Relaxed point defects in NaB13C2 (Imma)

Each is one defect in a periodic cell, named by the atoms that it adds and removes. Nearby atoms may have rearranged, and its site needn't be the most stable one. Unless it was free, the lattice is the bulk crystal's, which may come from another functional.

C in place of one B atom (B103C17Na8, charge -1), loosely relaxed in r2SCAN:
128
Lattice="-5.6602 0 -8.0704 -5.6602 0 8.0704 0 10.9167 0" pbc="T T T"
B -5.649 7.281 -7.961
B -5.652 9.097 -7.959
B -5.679 0.787 -6.664
B -5.675 4.675 -6.668
C -6.256 2.727 -5.535
B -3.764 6.144 -5.321
B -7.576 6.213 -5.321
Na -5.64 8.188 -5.316
B -7.577 10.163 -5.318
B -3.767 10.233 -5.318
C -5.731 1.42 -5.157
C -5.729 4.034 -5.166
B -7.066 0.757 -4.469
B -4.308 0.895 -4.464
B -4.308 4.564 -4.469
B -7.063 4.701 -4.472
B -8.498 1.799 -3.913
B -2.826 1.833 -3.913
B -2.828 3.627 -3.914
B -8.494 3.657 -3.915
B -4.285 6.192 -3.634
B -7.049 6.252 -3.622
B -7.05 10.125 -3.62
B -4.287 10.184 -3.63
C -5.652 6.77 -2.966
C -5.654 9.603 -2.964
Na -5.639 2.729 -2.92
B -5.639 8.187 -2.858
B -7.574 0.725 -2.754
B -7.57 4.733 -2.756
B -3.753 4.699 -2.753
B -1.929 0.736 -2.747
B -3.752 0.76 -2.749
B -1.929 4.722 -2.748
B -2.846 6.25 -2.629
B -8.484 6.271 -2.617
B -8.486 10.103 -2.615
B -2.848 10.126 -2.627
B -5.645 6.254 -1.409
B -5.646 10.122 -1.407
B -10.411 0.719 -1.292
B -6.56 0.736 -1.286
B -0.918 0.72 -1.284
B -4.737 0.752 -1.276
Na -8.47 2.729 -1.294
B -10.409 4.741 -1.294
B -6.559 4.723 -1.288
B -4.735 4.707 -1.279
B -0.915 4.742 -1.287
B -8.476 8.189 -1.163
B -2.849 8.188 -1.183
C -8.478 6.774 -1.058
C -2.836 6.773 -1.075
C -8.481 9.603 -1.054
C -2.838 9.603 -1.073
Na -2.869 2.73 -1.05
B -9.881 6.243 -0.417
B -7.083 6.232 -0.412
B -4.21 6.206 -0.405
B -1.431 6.26 -0.422
B -9.884 10.135 -0.414
B -7.084 10.144 -0.41
B -1.435 10.118 -0.42
B -4.211 10.17 -0.402
B -5.654 1.828 -0.117
B -5.653 3.632 -0.117
B -5.645 7.259 0.122
B -5.645 9.118 0.125
B -9.892 0.787 0.408
B -7.087 0.794 0.413
B -1.448 0.751 0.424
B -4.17 0.866 0.441
B -4.17 4.595 0.438
B -9.889 4.674 0.406
B -7.086 4.666 0.412
B -1.445 4.711 0.421
C -8.49 4.14 1.049
C -8.492 1.319 1.051
C -2.763 1.356 1.116
C -2.76 4.108 1.11
B -8.502 2.73 1.16
B -10.413 6.182 1.284
B -6.563 6.167 1.288
B -4.733 6.162 1.285
B -0.91 6.214 1.279
Na -8.492 8.188 1.298
Na -2.852 8.188 1.275
B -10.416 10.195 1.287
B -6.565 10.21 1.29
B -4.734 10.215 1.287
B -0.913 10.164 1.281
B -5.644 0.832 1.417
B -5.642 4.629 1.416
B -2.211 2.733 1.53
B -8.506 0.84 2.619
B -2.827 0.78 2.607
B -8.504 4.619 2.617
B -2.824 4.678 2.605
B -7.592 6.163 2.745
Na -5.661 8.188 2.739
B -7.595 10.212 2.745
B -3.738 6.194 2.753
B -3.739 10.18 2.754
B -5.641 2.729 2.869
C -5.659 1.318 2.983
C -5.657 4.141 2.981
B -7.062 0.794 3.621
B -4.262 0.776 3.623
B -7.061 4.664 3.62
B -4.259 4.68 3.621
B -8.515 7.253 3.908
B -2.831 7.279 3.926
B -8.517 9.123 3.909
B -2.829 9.095 3.928
B -7.068 6.23 4.444
B -4.264 6.244 4.448
B -7.071 10.145 4.444
B -4.266 10.128 4.45
C -5.669 6.775 5.086
C -5.673 9.602 5.089
B -5.675 8.189 5.194
B -3.742 0.717 5.324
Na -5.703 2.73 5.324
B -3.739 4.74 5.322
B -5.659 6.277 6.648
B -5.662 10.101 6.65
B -5.663 1.802 7.939
B -5.661 3.66 7.938

C in place of one B atom (B103C17Na8, charge -3), relaxed in r2SCAN:
128
Lattice="-5.6602 0 -8.0704 -5.6602 0 8.0704 0 10.9167 0" pbc="T T T"
B -5.651 7.263 -7.962
B -5.652 9.11 -7.963
B -5.678 0.79 -6.661
B -5.677 4.668 -6.659
C -6.278 2.73 -5.51
B -3.762 6.14 -5.318
B -7.583 6.223 -5.324
Na -5.668 8.188 -5.328
B -7.584 10.153 -5.326
B -3.764 10.237 -5.32
C -5.736 1.423 -5.155
C -5.736 4.036 -5.152
B -7.071 0.749 -4.474
B -4.309 0.896 -4.468
B -4.309 4.565 -4.465
B -7.07 4.711 -4.472
B -8.505 1.787 -3.916
B -2.838 1.843 -3.929
B -2.837 3.618 -3.927
B -8.504 3.671 -3.914
B -4.273 6.19 -3.626
B -7.055 6.26 -3.622
B -7.055 10.118 -3.624
B -4.275 10.188 -3.629
C -5.651 6.773 -2.97
C -5.651 9.604 -2.974
Na -5.636 2.73 -2.912
B -5.62 8.189 -2.862
B -7.579 0.715 -2.757
B -3.751 0.772 -2.754
B -1.933 0.773 -2.754
B -7.579 4.744 -2.755
B -3.75 4.689 -2.752
B -1.931 4.688 -2.752
B -2.834 6.221 -2.603
B -8.5 6.284 -2.62
B -8.501 10.092 -2.621
B -2.836 10.157 -2.606
B -2.218 8.188 -1.529
B -5.632 6.267 -1.405
B -5.633 10.108 -1.407
B -10.412 0.732 -1.291
B -6.554 0.725 -1.288
B -4.726 0.736 -1.274
B -0.914 0.756 -1.279
Na -8.48 2.729 -1.303
B -10.41 4.727 -1.289
B -6.552 4.734 -1.286
B -4.725 4.724 -1.272
B -0.912 4.703 -1.276
B -8.495 8.187 -1.16
C -2.788 6.804 -1.104
C -8.482 9.601 -1.053
C -2.791 9.573 -1.109
Na -2.88 2.729 -1.041
C -8.482 6.774 -1.05
B -9.892 6.235 -0.418
B -7.078 6.24 -0.409
B -1.447 6.22 -0.44
B -4.163 6.277 -0.425
B -9.894 10.139 -0.421
B -7.079 10.135 -0.412
B -4.165 10.099 -0.427
B -1.449 10.155 -0.443
B -5.646 1.818 -0.117
B -5.644 3.641 -0.116
B -5.642 7.271 0.125
B -5.643 9.105 0.124
B -9.89 0.79 0.407
B -7.08 0.783 0.412
B -4.166 0.835 0.433
B -1.443 0.766 0.426
B -4.164 4.625 0.435
B -9.889 4.669 0.41
B -7.078 4.675 0.415
B -1.442 4.694 0.428
C -8.484 1.32 1.043
C -8.483 4.14 1.047
Na -2.891 8.188 1.027
C -2.771 1.357 1.117
C -2.769 4.102 1.117
B -8.491 2.73 1.155
B -10.415 6.176 1.287
B -6.558 6.178 1.294
B -4.727 6.185 1.28
B -0.914 6.207 1.271
Na -8.471 8.188 1.313
B -10.416 10.199 1.284
B -6.559 10.198 1.292
B -4.727 10.191 1.278
B -0.915 10.168 1.269
B -5.635 0.816 1.411
B -5.633 4.644 1.413
B -2.216 2.729 1.529
B -8.504 0.843 2.614
B -2.834 0.767 2.606
B -8.503 4.618 2.617
B -2.832 4.692 2.607
B -7.588 6.161 2.757
B -3.744 6.216 2.757
B -7.589 10.217 2.754
B -3.745 10.16 2.756
B -5.624 2.73 2.861
C -5.652 1.318 2.974
C -5.651 4.142 2.976
Na -5.615 8.188 2.982
B -4.267 0.748 3.625
B -7.066 0.81 3.618
B -7.065 4.651 3.62
B -4.266 4.71 3.627
B -8.513 7.236 3.912
B -2.835 7.29 3.925
B -8.515 9.142 3.91
B -2.836 9.086 3.925
B -7.052 6.197 4.468
B -4.315 6.311 4.468
B -4.316 10.064 4.466
B -7.054 10.181 4.465
C -5.715 6.808 5.125
C -5.718 9.569 5.119
B -3.752 0.703 5.318
Na -5.688 2.73 5.317
B -3.751 4.756 5.32
B -6.306 8.189 5.537
B -5.671 6.243 6.626
B -5.673 10.132 6.623
B -5.652 1.812 7.955
B -5.651 3.647 7.957

C in place of one B atom (B103C17Na8, charge -5), relaxed in r2SCAN:
128
Lattice="-5.6602 0 -8.0704 -5.6602 0 8.0704 0 10.9167 0" pbc="T T T"
B -5.663 7.269 -7.963
B -5.666 9.097 -7.967
B -5.637 0.774 -6.673
B -5.634 4.679 -6.668
C -5.048 2.728 -5.526
B -7.556 6.149 -5.319
B -3.746 6.225 -5.316
B -3.75 10.148 -5.321
B -7.56 10.223 -5.324
C -5.594 1.421 -5.171
C -5.59 4.035 -5.166
Na -5.647 8.186 -5.088
B -4.268 0.734 -4.473
B -7.027 0.894 -4.477
B -7.023 4.562 -4.472
B -4.264 4.723 -4.468
B -8.515 1.83 -3.933
B -2.844 1.801 -3.936
B -8.513 3.626 -3.93
B -2.842 3.657 -3.933
B -7.026 6.168 -3.615
B -4.309 6.31 -3.601
B -4.314 10.065 -3.607
B -7.03 10.206 -3.62
C -5.716 9.572 -2.95
Na -5.677 2.728 -2.929
C -5.71 6.8 -2.942
B -3.762 0.723 -2.768
B -7.584 0.78 -2.766
B -7.58 4.676 -2.761
B -3.757 4.733 -2.763
B -8.478 6.235 -2.609
B -2.836 6.251 -2.601
B -8.483 10.138 -2.615
B -2.842 10.124 -2.607
B -6.295 8.186 -2.531
B -7.858 8.185 -1.524
B -2.21 8.185 -1.515
B -5.666 6.236 -1.433
B -5.671 10.134 -1.438
B -10.395 0.714 -1.288
B -4.752 0.729 -1.293
B -6.574 0.773 -1.277
Na -2.87 2.725 -1.297
B -10.391 4.739 -1.282
B -6.569 4.682 -1.272
B -4.747 4.726 -1.287
Na -8.469 2.728 -1.056
C -8.436 6.803 -1.101
C -2.785 6.802 -1.087
C -8.441 9.568 -1.109
C -2.793 9.567 -1.1
B -9.849 10.055 -0.452
B -7.115 6.178 -0.427
B -1.442 6.207 -0.435
B -9.844 6.313 -0.446
B -4.192 6.294 -0.439
B -4.197 10.076 -0.446
B -7.12 10.191 -0.432
B -1.448 10.16 -0.442
B -5.649 1.824 -0.11
B -5.647 3.629 -0.107
B -5.667 7.252 0.118
B -5.669 9.117 0.115
B -9.866 0.724 0.41
B -4.226 0.763 0.395
B -1.42 0.791 0.404
B -7.142 0.863 0.434
B -7.138 4.591 0.439
B -9.862 4.729 0.415
B -4.222 4.69 0.402
B -1.417 4.662 0.41
C -2.831 1.317 1.045
Na -8.495 8.187 1.034
C -8.56 1.358 1.105
C -8.556 4.097 1.111
C -2.828 4.137 1.053
Na -2.858 8.186 1.06
B -2.827 2.727 1.16
B -10.403 6.225 1.271
B -6.582 6.166 1.279
B -4.748 6.182 1.278
B -0.902 6.182 1.282
B -10.407 10.146 1.266
B -6.586 10.205 1.274
B -4.752 10.189 1.272
B -0.906 10.186 1.276
B -5.671 0.817 1.404
B -5.667 4.637 1.409
B -9.128 2.727 1.52
B -8.506 0.772 2.597
B -2.827 0.826 2.614
B -2.823 4.629 2.619
B -8.502 4.685 2.602
B -7.586 10.177 2.746
B -3.736 10.192 2.744
B -7.582 6.197 2.751
B -3.733 6.18 2.75
B -5.671 2.728 2.859
C -5.664 1.316 2.969
C -5.661 4.139 2.976
Na -5.628 8.187 2.964
B -7.074 0.785 3.607
B -4.272 0.765 3.621
B -7.07 4.672 3.613
B -4.268 4.691 3.627
B -2.812 7.248 3.905
B -8.493 7.275 3.923
B -8.497 9.102 3.918
B -2.814 9.125 3.901
B -7.045 6.215 4.464
B -4.292 6.295 4.467
B -4.297 10.077 4.461
B -7.051 10.161 4.457
C -5.699 6.806 5.12
C -5.707 9.567 5.108
B -7.594 0.745 5.305
B -3.746 0.728 5.312
Na -5.613 2.729 5.322
B -7.59 4.712 5.311
B -3.742 4.726 5.318
B -6.283 8.187 5.536
B -5.652 6.252 6.628
B -5.657 10.115 6.622
B -6.561 0.743 6.778
B -6.557 4.71 6.784
B -5.641 1.798 7.947
B -5.639 3.654 7.95

C in place of one B atom (B103C17Na8, charge -7), relaxed in r2SCAN:
128
Lattice="-5.6602 0 -8.0704 -5.6602 0 8.0704 0 10.9167 0" pbc="T T T"
B -5.677 9.099 -7.977
B -5.669 7.253 -7.949
C -5.662 0.715 -6.697
B -5.648 4.66 -6.621
B -5.029 2.747 -5.586
C -5.63 1.321 -5.272
B -7.564 6.179 -5.302
B -3.727 6.226 -5.298
B -7.575 10.189 -5.32
B -3.746 10.161 -5.317
C -5.595 4.099 -5.094
Na -5.637 8.151 -5.061
B -4.296 0.738 -4.493
B -7.032 0.837 -4.518
B -7.018 4.603 -4.459
B -4.269 4.738 -4.445
B -8.499 1.813 -3.943
B -2.858 1.826 -3.947
B -8.498 3.65 -3.926
B -2.838 3.662 -3.925
B -7.029 6.187 -3.598
B -4.287 6.316 -3.583
B -4.311 10.07 -3.605
B -7.037 10.185 -3.619
Na -5.673 2.747 -2.966
C -5.715 9.568 -2.951
C -5.7 6.809 -2.927
B -3.775 0.733 -2.775
B -7.571 0.769 -2.781
B -1.946 0.775 -2.773
B -7.578 4.694 -2.75
B -3.739 4.739 -2.746
B -8.48 6.244 -2.592
B -2.817 6.251 -2.591
B -8.488 10.134 -2.612
B -2.839 10.141 -2.613
B -6.291 8.186 -2.518
B -7.862 8.185 -1.511
B -2.2 8.184 -1.511
B -5.656 6.244 -1.423
B -5.669 10.13 -1.44
B -10.411 0.722 -1.283
B -4.751 0.729 -1.287
B -6.567 0.765 -1.285
B -0.908 0.759 -1.279
B -10.393 4.724 -1.266
B -6.559 4.696 -1.264
B -4.734 4.736 -1.269
B -0.9 4.686 -1.262
Na -8.445 2.743 -1.061
Na -2.841 2.746 -1.061
C -8.436 6.806 -1.08
C -2.772 6.807 -1.077
C -8.45 9.571 -1.103
C -2.79 9.572 -1.105
B -9.863 10.056 -0.451
B -7.105 6.188 -0.416
B -1.445 6.181 -0.412
B -9.845 6.304 -0.426
B -4.187 6.309 -0.429
B -4.201 10.068 -0.447
B -7.118 10.188 -0.433
B -1.459 10.178 -0.436
B -5.65 1.815 -0.11
B -5.642 3.653 -0.102
B -5.669 7.266 0.113
B -5.677 9.107 0.102
B -9.879 0.724 0.43
B -4.207 0.734 0.414
B -1.469 0.846 0.44
B -7.136 0.851 0.426
B -7.117 4.609 0.448
B -9.855 4.726 0.437
B -4.201 4.73 0.434
B -1.462 4.601 0.452
C -8.562 1.348 1.08
C -2.866 1.348 1.092
C -8.525 4.109 1.106
C -2.872 4.108 1.102
Na -8.47 8.171 1.059
Na -2.876 8.172 1.054
B -10.405 6.216 1.289
B -6.571 6.184 1.287
B -4.747 6.222 1.283
B -0.912 6.174 1.294
B -10.419 10.132 1.27
B -6.583 10.196 1.27
B -4.759 10.157 1.266
B -0.92 10.179 1.276
B -5.661 0.793 1.424
B -5.65 4.674 1.441
B -9.123 2.738 1.501
B -3.455 2.733 1.516
B -5.028 2.732 2.52
B -8.5 0.795 2.591
B -2.839 0.782 2.592
B -8.484 4.678 2.614
B -2.827 4.67 2.612
B -7.578 10.201 2.746
B -7.562 6.188 2.767
B -3.729 6.221 2.771
B -3.742 10.153 2.751
C -5.616 1.352 2.934
C -5.605 4.111 2.947
Na -5.642 8.181 2.979
B -4.289 0.732 3.602
B -7.03 0.86 3.586
B -7.014 4.612 3.605
B -4.277 4.728 3.618
B -8.472 7.275 3.935
B -2.81 7.265 3.935
B -8.485 9.116 3.923
B -2.816 9.105 3.924
B -7.027 6.195 4.472
B -4.288 6.31 4.486
B -4.298 10.068 4.463
B -7.049 10.197 4.451
Na -5.675 2.743 5.062
C -5.695 6.809 5.148
C -5.718 9.573 5.114
B -3.741 0.731 5.304
B -7.576 4.698 5.319
B -3.742 4.73 5.323
B -6.291 8.187 5.548
B -5.67 10.125 6.623
B -5.656 6.235 6.65
B -5.649 1.801 7.95
B -5.643 3.644 7.987

C in place of one B atom (B103C17Na8, charge -2, atomic moments summing to 0.7 μB), loosely relaxed in r2SCAN:
128
Lattice="-5.6602 0 -8.0704 -5.6602 0 8.0704 0 10.9167 0" pbc="T T T"
B -5.635 7.274 -7.956
B -5.637 9.102 -7.955
B -5.681 0.785 -6.657
B -5.679 4.675 -6.659
C -6.278 2.729 -5.511
B -3.764 6.144 -5.325
B -7.583 6.223 -5.319
Na -5.671 8.187 -5.319
B -7.585 10.152 -5.317
B -3.766 10.232 -5.323
C -5.738 1.422 -5.152
C -5.734 4.036 -5.156
B -7.073 0.75 -4.47
B -4.311 0.891 -4.466
B -4.31 4.57 -4.468
B -7.071 4.708 -4.472
B -8.506 1.789 -3.914
B -2.841 1.834 -3.911
B -2.84 3.626 -3.912
B -8.504 3.668 -3.915
B -4.285 6.2 -3.638
B -7.058 6.257 -3.622
B -7.06 10.118 -3.62
B -4.288 10.177 -3.636
C -5.656 6.774 -2.974
C -5.658 9.602 -2.971
Na -5.646 2.729 -2.911
B -5.636 8.188 -2.862
B -7.581 0.717 -2.754
B -7.579 4.742 -2.756
B -3.755 4.709 -2.751
B -1.941 0.742 -2.743
B -3.756 0.751 -2.749
B -1.938 4.718 -2.744
B -8.5 6.281 -2.62
B -2.846 6.265 -2.636
B -8.502 10.094 -2.618
B -2.849 10.113 -2.636
B -2.113 8.19 -1.607
B -5.637 6.271 -1.411
B -5.639 10.106 -1.409
B -6.555 0.724 -1.286
B -4.726 0.726 -1.274
B -0.929 0.726 -1.274
Na -8.482 2.729 -1.306
B -6.553 4.735 -1.288
B -4.725 4.733 -1.276
B -0.926 4.733 -1.276
B -8.495 8.188 -1.164
C -8.48 6.774 -1.053
C -2.801 6.826 -1.102
C -2.803 9.548 -1.099
Na -2.881 2.729 -1.04
C -8.482 9.602 -1.05
B -9.888 6.238 -0.422
B -7.079 6.241 -0.414
B -4.176 6.275 -0.422
B -1.425 6.268 -0.416
B -9.89 10.139 -0.42
B -7.081 10.136 -0.411
B -4.178 10.101 -0.421
B -1.427 10.108 -0.414
B -5.639 1.816 -0.119
B -5.637 3.643 -0.12
B -5.644 7.276 0.124
B -5.645 9.1 0.126
B -1.453 0.75 0.435
B -9.894 0.788 0.41
B -7.08 0.785 0.414
B -4.164 0.834 0.44
B -4.161 4.626 0.437
B -9.892 4.673 0.408
B -7.077 4.676 0.411
B -1.451 4.712 0.433
C -8.488 1.32 1.048
C -8.485 4.142 1.043
C -2.77 1.354 1.118
C -2.766 4.106 1.113
Na -2.878 8.187 1.091
B -8.492 2.732 1.154
B -10.413 6.179 1.286
B -6.556 6.179 1.292
B -4.726 6.186 1.284
B -0.91 6.216 1.284
Na -8.473 8.189 1.299
B -10.415 10.197 1.288
B -6.558 10.198 1.294
B -4.728 10.191 1.286
B -0.912 10.16 1.285
B -5.637 0.817 1.416
B -5.635 4.644 1.414
B -2.209 2.729 1.526
B -8.505 0.839 2.618
B -2.834 0.768 2.61
B -8.503 4.62 2.617
B -2.832 4.689 2.607
B -7.584 6.163 2.751
B -3.743 6.213 2.758
B -7.586 10.213 2.753
B -3.744 10.162 2.76
B -5.628 2.73 2.867
C -5.655 1.317 2.982
C -5.655 4.143 2.978
Na -5.611 8.188 2.969
B -7.067 0.802 3.623
B -4.267 0.752 3.628
B -7.065 4.657 3.622
B -4.265 4.706 3.626
B -8.515 7.247 3.892
B -2.836 7.289 3.927
B -8.517 9.13 3.893
B -2.836 9.085 3.929
B -7.045 6.209 4.458
B -4.309 6.304 4.463
B -4.31 10.07 4.465
B -7.047 10.168 4.459
C -5.701 6.808 5.112
C -5.703 9.57 5.111
B -3.755 0.704 5.32
Na -5.703 2.729 5.323
B -3.753 4.754 5.318
B -6.256 8.189 5.506
B -5.663 6.257 6.622
B -5.665 10.119 6.623
B -4.759 0.726 6.781
B -4.756 4.733 6.779
B -5.671 1.804 7.953
B -5.669 3.657 7.951

C in place of one B atom (B103C17Na8, charge -4, atomic moments summing to 0.7 μB), loosely relaxed in r2SCAN:
128
Lattice="-5.6602 0 -8.0704 -5.6602 0 8.0704 0 10.9167 0" pbc="T T T"
B -5.652 7.278 -7.96
B -5.654 9.091 -7.961
B -6.56 6.188 -6.781
B -5.639 0.773 -6.67
B -5.636 4.682 -6.669
C -5.052 2.728 -5.523
B -7.558 6.15 -5.318
B -3.749 6.223 -5.32
B -3.751 10.147 -5.322
B -7.56 10.221 -5.321
C -5.594 1.419 -5.168
C -5.592 4.037 -5.165
Na -5.649 8.186 -5.09
B -4.269 0.731 -4.47
B -7.026 0.891 -4.474
B -7.024 4.563 -4.472
B -4.267 4.725 -4.468
B -8.513 1.829 -3.928
B -2.845 1.794 -3.922
B -8.512 3.626 -3.926
B -2.843 3.662 -3.922
B -7.028 6.172 -3.618
B -4.317 6.314 -3.609
B -4.32 10.059 -3.612
B -7.032 10.2 -3.621
C -5.715 9.568 -2.95
Na -5.682 2.727 -2.93
C -5.711 6.805 -2.945
B -3.765 0.707 -2.763
B -1.937 0.726 -2.757
B -7.583 0.773 -2.762
B -7.58 4.682 -2.759
B -3.762 4.748 -2.76
B -1.934 4.731 -2.754
B -8.481 6.244 -2.616
B -2.844 6.281 -2.622
B -8.484 10.129 -2.619
B -2.848 10.095 -2.624
B -6.299 8.186 -2.53
B -2.146 8.185 -1.576
B -7.84 8.186 -1.541
B -5.668 6.243 -1.435
B -5.672 10.127 -1.438
B -10.398 0.71 -1.288
B -4.753 0.722 -1.292
B -0.907 0.726 -1.291
B -6.574 0.767 -1.278
Na -2.877 2.727 -1.298
B -10.395 4.745 -1.286
B -6.571 4.688 -1.276
B -4.75 4.733 -1.289
B -0.904 4.728 -1.288
Na -8.462 2.728 -1.067
C -8.44 6.804 -1.099
C -2.794 6.814 -1.083
C -8.443 9.567 -1.103
C -2.799 9.555 -1.092
B -9.845 10.057 -0.451
B -7.112 6.189 -0.425
B -1.433 6.235 -0.425
B -9.843 6.315 -0.448
B -4.198 6.295 -0.438
B -4.201 10.075 -0.442
B -1.437 10.133 -0.429
B -7.116 10.181 -0.427
B -5.649 1.822 -0.114
B -5.648 3.631 -0.113
B -5.666 7.259 0.119
B -5.668 9.111 0.118
B -9.867 0.729 0.411
B -4.223 0.761 0.4
B -1.426 0.779 0.41
B -7.141 0.861 0.436
B -7.139 4.592 0.437
B -9.864 4.728 0.412
B -4.221 4.693 0.403
B -1.423 4.675 0.413
C -2.83 1.315 1.047
Na -8.5 8.186 1.044
C -8.557 1.357 1.109
C -8.558 4.1 1.104
C -2.828 4.14 1.05
Na -2.861 8.187 1.086
B -2.824 2.728 1.159
B -10.403 6.224 1.273
B -6.58 6.166 1.281
B -4.748 6.182 1.282
B -10.405 10.149 1.271
B -6.583 10.205 1.279
B -4.75 10.188 1.278
B -0.902 10.182 1.287
B -5.67 0.816 1.408
B -5.668 4.637 1.41
B -9.143 2.727 1.531
B -8.505 0.772 2.602
B -2.826 0.826 2.617
B -2.825 4.629 2.62
B -8.503 4.681 2.605
B -7.582 6.195 2.747
B -3.734 6.179 2.75
B -7.585 10.176 2.745
B -3.736 10.192 2.746
B -5.672 2.727 2.863
C -5.665 1.315 2.974
C -5.663 4.14 2.977
Na -5.624 8.187 2.961
B -7.073 0.78 3.613
B -4.271 0.766 3.623
B -7.071 4.675 3.615
B -4.269 4.69 3.626
B -8.496 7.279 3.907
B -2.813 7.251 3.901
B -8.499 9.095 3.905
B -2.816 9.122 3.9
B -7.044 6.223 4.457
B -4.291 6.294 4.463
B -4.295 10.079 4.459
B -7.048 10.152 4.454
C -5.693 6.805 5.112
C -5.699 9.568 5.104
B -3.747 0.724 5.315
Na -5.614 2.729 5.322
B -3.744 4.73 5.318
B -6.257 8.186 5.519
B -5.649 6.261 6.626
B -5.653 10.108 6.622
B -5.653 1.795 7.943
B -5.652 3.659 7.944

C in place of one B atom (B103C17Na8, charge -6, atomic moments summing to 0.7 μB), loosely relaxed in r2SCAN:
128
Lattice="-5.6602 0 -8.0704 -5.6602 0 8.0704 0 10.9167 0" pbc="T T T"
B -5.676 9.098 -7.974
B -5.669 7.256 -7.948
C -5.661 0.717 -6.697
B -5.649 4.661 -6.624
B -5.027 2.751 -5.591
C -5.627 1.319 -5.269
B -7.569 6.182 -5.308
B -3.729 6.223 -5.302
B -7.578 10.188 -5.324
B -3.745 10.16 -5.319
C -5.597 4.104 -5.096
Na -5.639 8.148 -5.084
B -4.295 0.735 -4.494
B -7.025 0.832 -4.52
B -7.013 4.61 -4.463
B -4.27 4.736 -4.448
B -8.485 1.813 -3.936
B -2.857 1.825 -3.942
B -8.484 3.648 -3.921
B -2.838 3.658 -3.923
B -7.037 6.206 -3.606
B -4.285 6.314 -3.585
B -4.308 10.066 -3.606
B -7.042 10.169 -3.625
Na -5.674 2.743 -2.969
C -5.712 9.562 -2.956
C -5.694 6.812 -2.933
B -3.773 0.728 -2.773
B -7.566 0.757 -2.779
B -1.945 0.771 -2.768
B -7.574 4.707 -2.749
B -3.737 4.741 -2.745
B -8.486 6.248 -2.592
B -2.818 6.253 -2.591
B -8.492 10.131 -2.611
B -2.839 10.136 -2.612
B -6.327 8.182 -2.481
B -7.879 8.185 -1.502
B -2.199 8.184 -1.512
B -5.653 6.259 -1.413
B -5.666 10.113 -1.428
B -10.41 0.72 -1.282
B -4.748 0.72 -1.291
B -6.566 0.754 -1.289
B -0.907 0.756 -1.279
B -10.392 4.726 -1.266
B -6.558 4.706 -1.27
B -4.732 4.745 -1.274
B -0.9 4.69 -1.264
Na -8.446 2.741 -1.06
Na -2.828 2.753 -1.067
C -8.441 6.802 -1.077
C -2.772 6.806 -1.076
C -8.454 9.575 -1.098
C -2.789 9.573 -1.102
B -7.108 6.191 -0.412
B -1.445 6.184 -0.412
B -9.847 6.305 -0.425
B -4.184 6.313 -0.425
B -9.864 10.056 -0.448
B -4.196 10.065 -0.442
B -7.121 10.185 -0.427
B -1.457 10.177 -0.433
B -5.649 1.815 -0.125
B -5.642 3.652 -0.117
B -5.668 7.267 0.126
B -5.677 9.108 0.117
B -9.879 0.725 0.43
B -4.203 0.737 0.409
B -1.466 0.846 0.439
B -7.139 0.854 0.423
B -7.122 4.606 0.443
B -1.461 4.604 0.449
B -9.856 4.726 0.436
B -4.199 4.728 0.428
C -8.562 1.347 1.081
C -2.861 1.345 1.089
C -8.527 4.112 1.102
C -2.868 4.114 1.095
Na -8.481 8.171 1.062
Na -2.874 8.175 1.057
B -10.406 6.216 1.289
B -6.573 6.176 1.289
B -4.749 6.212 1.286
B -0.913 6.175 1.292
B -10.418 10.133 1.272
B -6.585 10.205 1.274
B -4.759 10.169 1.271
B -0.919 10.18 1.277
B -5.663 0.81 1.414
B -5.654 4.66 1.429
B -9.125 2.739 1.502
B -3.438 2.734 1.508
B -4.991 2.737 2.484
B -8.5 0.795 2.591
B -2.834 0.786 2.593
B -8.485 4.676 2.611
B -2.822 4.666 2.611
B -7.578 10.204 2.746
B -7.565 6.186 2.764
B -3.735 6.207 2.767
B -3.746 10.164 2.75
C -5.618 1.357 2.94
C -5.613 4.108 2.949
Na -5.644 8.182 2.976
B -4.283 0.748 3.61
B -7.03 0.861 3.589
B -7.018 4.613 3.605
B -4.271 4.71 3.625
B -8.472 7.276 3.931
B -2.825 7.267 3.93
B -8.485 9.113 3.921
B -2.829 9.104 3.919
B -7.029 6.197 4.471
B -4.294 6.302 4.488
B -4.304 10.072 4.467
B -7.048 10.192 4.452
Na -5.674 2.739 5.089
C -5.695 6.805 5.144
C -5.718 9.573 5.116
B -3.737 0.731 5.31
B -7.575 4.7 5.321
B -3.738 4.728 5.328
B -6.299 8.183 5.559
B -5.669 10.122 6.628
B -5.655 6.239 6.652
B -5.649 1.804 7.947
B -5.644 3.644 7.984
